Relaxed point defects in HfNi4Cu (R3m)

Each is one defect in a periodic cell, named by the atoms that it adds and removes. Nearby atoms may have rearranged, and its site needn't be the most stable one. Unless it was free, the lattice is the bulk crystal's, which may come from another functional.

One Hf vacancy (Cu8Hf7Ni32, net moment 6.2 μB), relaxed in r2SCAN:
47
Lattice="-4.703 -2.7153 -7.6423 0 -5.4305 7.6423 -4.703 2.7153 7.6423" pbc="T T T"
Ni -4.707 -2.717 -4.81
Ni -5.864 -3.385 -2.4
Ni -3.525 -3.387 -2.408
Ni -4.696 -1.359 -2.408
Ni -2.378 -1.373 -0.971
Ni -4.729 -5.389 -0.946
Ni -7.032 -1.401 -0.946
Cu -4.692 -2.708 -0.502
Cu -0.132 -0.076 0.147
Ni -3.561 -6.168 1.235
Ni -7.123 0.001 1.235
Ni -5.878 -6.132 1.437
Ni -4.705 -4.101 1.405
Ni -8.25 -2.024 1.437
Ni -5.904 -2.024 1.405
Ni -3.533 -2.04 1.437
Ni -1.201 -2.045 1.459
Ni -2.372 -0.017 1.459
Ni -7.035 -4.061 2.762
Ni -2.352 -4.069 2.88
Ni -4.7 -0.002 2.88
Cu -4.675 -5.44 3.304
Cu -7.049 -1.329 3.304
Cu -2.369 -1.368 3.352
Hf -7.047 -6.771 3.863
Hf -9.387 -2.717 3.863
Hf -4.726 -2.728 3.855
Ni -1.155 -4.748 5.24
Ni -4.69 1.374 5.24
Ni -5.938 -4.753 5.327
Ni -3.526 -4.733 5.257
Ni -7.085 -2.766 5.327
Ni -2.343 -2.73 5.28
Ni -5.862 -0.686 5.257
Ni -3.536 -0.664 5.28
Ni -8.23 -4.751 5.798
Ni -4.664 -2.692 6.691
Cu -2.293 -4.138 7.16
Cu -4.73 0.084 7.16
Hf -4.735 -5.405 7.644
Hf -7.049 -1.398 7.644
Hf -2.37 -1.368 7.656
Ni -5.904 -3.408 9.035
Ni -3.549 -3.399 9.049
Ni -4.719 -1.374 9.049
Cu -4.613 -2.663 10.999
Hf -7.034 -4.061 11.462

One Ni vacancy (Cu8Hf8Ni31, net moment 2.8 μB), relaxed in r2SCAN:
47
Lattice="-4.703 -2.7153 -7.6423 0 -5.4305 7.6423 -4.703 2.7153 7.6423" pbc="T T T"
Cu -4.706 -2.716 -4.779
Hf -2.346 -1.354 -3.791
Ni -5.9 -3.406 -2.448
Ni -3.553 -3.4 -2.39
Ni -4.722 -1.376 -2.39
Ni -4.722 -5.432 -0.958
Ni -7.066 -1.373 -0.958
Ni -2.367 -1.366 -0.987
Cu -4.698 -2.712 -0.482
Hf -2.363 -4.068 0.028
Hf -4.705 -0.012 0.028
Hf -0.022 -0.012 -0.004
Ni -5.884 -6.117 1.429
Ni -3.547 -6.11 1.426
Ni -4.71 -4.086 1.432
Ni -8.24 -2.037 1.429
Ni -5.894 -2.035 1.432
Ni -7.065 -0.017 1.426
Ni -1.216 -2.031 1.543
Ni -2.367 -0.036 1.543
Ni -3.511 -2.026 1.56
Ni -7.064 -4.078 2.846
Ni -2.364 -4.108 2.862
Ni -4.74 0.007 2.862
Cu -4.719 -5.434 3.328
Cu -7.065 -1.369 3.328
Hf -4.693 -2.709 3.841
Hf -0.036 -2.733 3.846
Hf -2.385 1.336 3.846
Ni -8.234 -4.753 5.246
Ni -5.899 -4.754 5.249
Ni -1.199 -4.749 5.249
Ni -7.068 -2.731 5.249
Ni -2.365 -2.716 5.174
Ni -3.535 -0.69 5.174
Ni -4.713 1.337 5.249
Ni -3.534 -4.75 5.252
Ni -5.881 -0.684 5.252
Ni -4.709 -2.718 6.681
Cu -7.066 -4.079 7.147
Cu -2.366 -4.09 7.153
Cu -4.725 -0.003 7.153
Hf -2.362 -1.363 7.642
Ni -5.883 -3.396 9.068
Ni -3.547 -3.402 9.072
Ni -4.72 -1.37 9.072
Cu -4.714 -2.721 10.967

One Cu vacancy (Cu7Hf8Ni32, net moment 4.1 μB), relaxed in r2SCAN:
47
Lattice="-4.703 -2.7153 -7.6423 0 -5.4305 7.6423 -4.703 2.7153 7.6423" pbc="T T T"
Hf -4.703 -2.715 -7.62
Ni -4.703 -2.715 -4.813
Hf -4.703 -5.418 -3.788
Hf -7.043 -1.364 -3.788
Hf -2.363 -1.364 -3.788
Ni -5.851 -3.378 -2.273
Ni -3.555 -3.378 -2.273
Ni -4.703 -1.39 -2.273
Ni -4.703 -5.463 -0.954
Ni -7.082 -1.342 -0.954
Ni -2.324 -1.342 -0.954
Hf -7.026 -4.057 0.015
Hf -2.38 -4.057 0.015
Hf -4.703 -0.033 0.015
Ni -5.87 -6.1 1.431
Ni -3.536 -6.1 1.431
Ni -4.703 -4.067 1.361
Ni -8.218 -2.034 1.431
Ni -5.873 -2.04 1.361
Ni -3.533 -2.04 1.361
Ni -1.188 -2.034 1.431
Ni -7.05 -0.012 1.431
Ni -2.356 -0.012 1.431
Ni -7.049 -4.07 2.864
Ni -2.357 -4.07 2.864
Ni -4.703 -0.006 2.864
Cu -4.703 -5.444 3.335
Cu -7.066 -1.351 3.335
Cu -2.34 -1.351 3.335
Hf -4.703 -2.715 3.827
Ni -8.221 -4.746 5.249
Ni -1.185 -4.746 5.249
Ni -4.703 1.347 5.249
Ni -5.887 -4.754 5.253
Ni -3.519 -4.754 5.253
Ni -7.06 -2.721 5.253
Ni -2.346 -2.721 5.253
Ni -5.876 -0.671 5.253
Ni -3.53 -0.671 5.253
Ni -4.703 -2.715 6.676
Cu -7.051 -4.071 7.151
Cu -2.354 -4.071 7.151
Cu -4.703 -0.003 7.151
Ni -5.87 -3.389 9.07
Ni -3.535 -3.389 9.07
Ni -4.703 -1.367 9.07
Cu -4.703 -2.715 10.97
